Relaxed crystal structures

Rb4Mg3Cl10 (I4/mmm), relaxed in r2SCAN+rVV10:
{"group": "I4/mmm", "cell": {"a": 4.961, "c": 35.874}, "sites": [["Rb", "4e", 0, 0, 0.2989], ["Rb", "4e", 0, 0, 0.4317], ["Mg", "2a", 0, 0, 0], ["Mg", "4e", 0, 0, 0.1398], ["Cl", "4c", 0, 0.5, 0], ["Cl", "4e", 0, 0, 0.0694], ["Cl", "4e", 0, 0, 0.2085], ["Cl", "8g", 0, 0.5, 0.1374]]}

Rb2Mg2BrCl5 (P4/mmm), relaxed in r2SCAN+rVV10:
{"group": "P4/mmm", "cell": {"a": 5.063, "c": 19.821}, "sites": [["Rb", "2h", 0.5, 0.5, 0.1324], ["Rb", "2h", 0.5, 0.5, 0.3767], ["Mg", "1a", 0, 0, 0], ["Mg", "2g", 0, 0, 0.252], ["Mg", "1b", 0, 0, 0.5], ["Br", "2f", 0, 0.5, 0], ["Cl", "2g", 0, 0, 0.1284], ["Cl", "4i", 0, 0.5, 0.253], ["Cl", "2g", 0, 0, 0.3762], ["Cl", "2e", 0, 0.5, 0.5]]}

Rb3Mg2BrCl6 (P4/mmm), relaxed in r2SCAN+rVV10:
{"group": "P4/mmm", "cell": {"a": 5.043, "c": 25.999}, "sites": [["Rb", "2h", 0.5, 0.5, 0.0929], ["Rb", "2g", 0, 0, 0.2249], ["Rb", "2g", 0, 0, 0.4067], ["Mg", "1a", 0, 0, 0], ["Mg", "2h", 0.5, 0.5, 0.3093], ["Mg", "1d", 0.5, 0.5, 0.5], ["Br", "2f", 0, 0.5, 0], ["Cl", "2g", 0, 0, 0.0989], ["Cl", "2h", 0.5, 0.5, 0.2155], ["Cl", "4i", 0, 0.5, 0.3123], ["Cl", "2h", 0.5, 0.5, 0.4053], ["Cl", "2e", 0, 0.5, 0.5]]}

Rb6Mg5Br2Cl14 (I4mm), relaxed in r2SCAN+rVV10:
{"group": "I4mm", "cell": {"a": 5.034, "c": 55.754}, "sites": [["Rb", "2a", 0, 0, 0.503], ["Rb", "2a", 0, 0, 0.5939], ["Rb", "2a", 0, 0, 0.6801], ["Rb", "2a", 0, 0, 0.768], ["Rb", "2a", 0, 0, 0.8556], ["Rb", "2a", 0, 0, 0.9402], ["Mg", "2a", 0, 0, 0.0431], ["Mg", "2a", 0, 0, 0.1353], ["Mg", "2a", 0, 0, 0.2239], ["Mg", "2a", 0, 0, 0.3124], ["Mg", "2a", 0, 0, 0.4014], ["Br", "4b", 0, 0.5, 0.0468], ["Cl", "2a", 0, 0, -0.0013], ["Cl", "2a", 0, 0, 0.0914], ["Cl", "2a", 0, 0, 0.1799], ["Cl", "2a", 0, 0, 0.2683], ["Cl", "2a", 0, 0, 0.3566], ["Cl", "2a", 0, 0, 0.4453], ["Cl", "4b", 0, 0.5, 0.1362], ["Cl", "4b", 0, 0.5, 0.2242], ["Cl", "4b", 0, 0.5, 0.3124], ["Cl", "4b", 0, 0.5, 0.4]]}

CsRb5Mg5Br2Cl14 (I4mm), no spin, relaxed in r2SCAN+rVV10:
{"group": "I4mm", "cell": {"a": 5.046, "c": 55.97}, "sites": [["Rb", "2a", 0, 0, 0.503], ["Cs", "2a", 0, 0, 0.5948], ["Rb", "2a", 0, 0, 0.6821], ["Rb", "2a", 0, 0, 0.7693], ["Rb", "2a", 0, 0, 0.8564], ["Rb", "2a", 0, 0, 0.9406], ["Mg", "2a", 0, 0, 0.0432], ["Mg", "2a", 0, 0, 0.1371], ["Mg", "2a", 0, 0, 0.2255], ["Mg", "2a", 0, 0, 0.3135], ["Mg", "2a", 0, 0, 0.402], ["Br", "4b", 0, 0.5, 0.0465], ["Cl", "2a", 0, 0, -0.001], ["Cl", "2a", 0, 0, 0.0928], ["Cl", "2a", 0, 0, 0.1817], ["Cl", "2a", 0, 0, 0.2697], ["Cl", "2a", 0, 0, 0.3576], ["Cl", "2a", 0, 0, 0.4458], ["Cl", "4b", 0, 0.5, 0.1388], ["Cl", "4b", 0, 0.5, 0.2259], ["Cl", "4b", 0, 0.5, 0.3135], ["Cl", "4b", 0, 0.5, 0.4007]]}

CsRb5Mg5Br2Cl14 (I4mm), relaxed in r2SCAN+rVV10:
{"group": "I4mm", "cell": {"a": 5.045, "c": 55.993}, "sites": [["Rb", "2a", 0, 0, 0.503], ["Cs", "2a", 0, 0, 0.5948], ["Rb", "2a", 0, 0, 0.6821], ["Rb", "2a", 0, 0, 0.7693], ["Rb", "2a", 0, 0, 0.8564], ["Rb", "2a", 0, 0, 0.9406], ["Mg", "2a", 0, 0, 0.043], ["Mg", "2a", 0, 0, 0.1371], ["Mg", "2a", 0, 0, 0.2255], ["Mg", "2a", 0, 0, 0.3135], ["Mg", "2a", 0, 0, 0.4021], ["Br", "4b", 0, 0.5, 0.0465], ["Cl", "2a", 0, 0, -0.0011], ["Cl", "2a", 0, 0, 0.0929], ["Cl", "2a", 0, 0, 0.1817], ["Cl", "2a", 0, 0, 0.2697], ["Cl", "2a", 0, 0, 0.3576], ["Cl", "2a", 0, 0, 0.4458], ["Cl", "4b", 0, 0.5, 0.1388], ["Cl", "4b", 0, 0.5, 0.2259], ["Cl", "4b", 0, 0.5, 0.3136], ["Cl", "4b", 0, 0.5, 0.4007]]}

RbAlCl4 (Pnma), relaxed in r2SCAN+rVV10:
{"group": "Pnma", "cell": {"a": 10.984, "b": 6.953, "c": 9.149}, "sites": [["Rb", "4c", 0.1826, 0.25, 0.175], ["Al", "4c", 0.0698, 0.25, 0.6897], ["Cl", "4c", 0.9036, 0.25, 0.5684], ["Cl", "4c", 0.2271, 0.25, 0.5521], ["Cl", "8d", 0.078, 0.0018, 0.8282]]}

CsRb5Mg5Br2Cl14 (I4mm), relaxed in r2SCAN+rVV10:
{"group": "I4mm", "cell": {"a": 4.985, "c": 56.663}, "sites": [["Rb", "2a", 0, 0, 0.5071], ["Cs", "2a", 0, 0, 0.5931], ["Rb", "2a", 0, 0, 0.6813], ["Rb", "2a", 0, 0, 0.7684], ["Rb", "2a", 0, 0, 0.8553], ["Rb", "2a", 0, 0, 0.9401], ["Mg", "2a", 0, 0, 0.0474], ["Mg", "2a", 0, 0, 0.137], ["Mg", "2a", 0, 0, 0.2247], ["Mg", "2a", 0, 0, 0.3122], ["Mg", "2a", 0, 0, 0.4002], ["Br", "2a", 0, 0, 0.0005], ["Br", "2a", 0, 0, 0.447], ["Cl", "2a", 0, 0, 0.0926], ["Cl", "2a", 0, 0, 0.181], ["Cl", "2a", 0, 0, 0.2685], ["Cl", "2a", 0, 0, 0.356], ["Cl", "4b", 0, 0.5, 0.0481], ["Cl", "4b", 0, 0.5, 0.1378], ["Cl", "4b", 0, 0.5, 0.2248], ["Cl", "4b", 0, 0.5, 0.3121], ["Cl", "4b", 0, 0.5, 0.399]]}

CsRb5Mg5Br2Cl14 (Cmc21), relaxed in r2SCAN+rVV10:
{"group": "Cmc2_1", "cell": {"a": 7.09, "b": 16.703, "c": 24.964}, "sites": [["Cs", "4a", 0, 0.1065, 0.9835], ["Rb", "4a", 0, 0.3935, 0.0189], ["Rb", "4a", 0, 0.1461, 0.1785], ["Rb", "4a", 0, 0.3537, 0.8216], ["Rb", "4a", 0, 0.862, 0.1664], ["Rb", "4a", 0, 0.6384, 0.8343], ["Mg", "4a", 0, 0.7512, 0.0006], ["Mg", "4a", 0, 0.6259, 0.09], ["Mg", "4a", 0, 0.8755, 0.9105], ["Mg", "4a", 0, 0.4989, 0.1827], ["Mg", "4a", 0, 1.0008, 0.8171], ["Br", "4a", 0, 0.3454, 0.1836], ["Br", "4a", 0, 0.1545, 0.8172], ["Cl", "4a", 0, 0.6022, 0.9921], ["Cl", "4a", 0, 0.8993, 0.0089], ["Cl", "8b", 0.2388, 0.7325, 0.0721], ["Cl", "8b", 0.2402, 0.771, 0.9296], ["Cl", "4a", 0, 0.6562, 0.1866], ["Cl", "4a", 0, 0.8433, 0.8138], ["Cl", "8b", 0.2351, 0.5185, 0.1084], ["Cl", "8b", 0.2368, 0.9811, 0.8908], ["Cl", "8b", 0.2504, 0.5049, 0.2498]]}
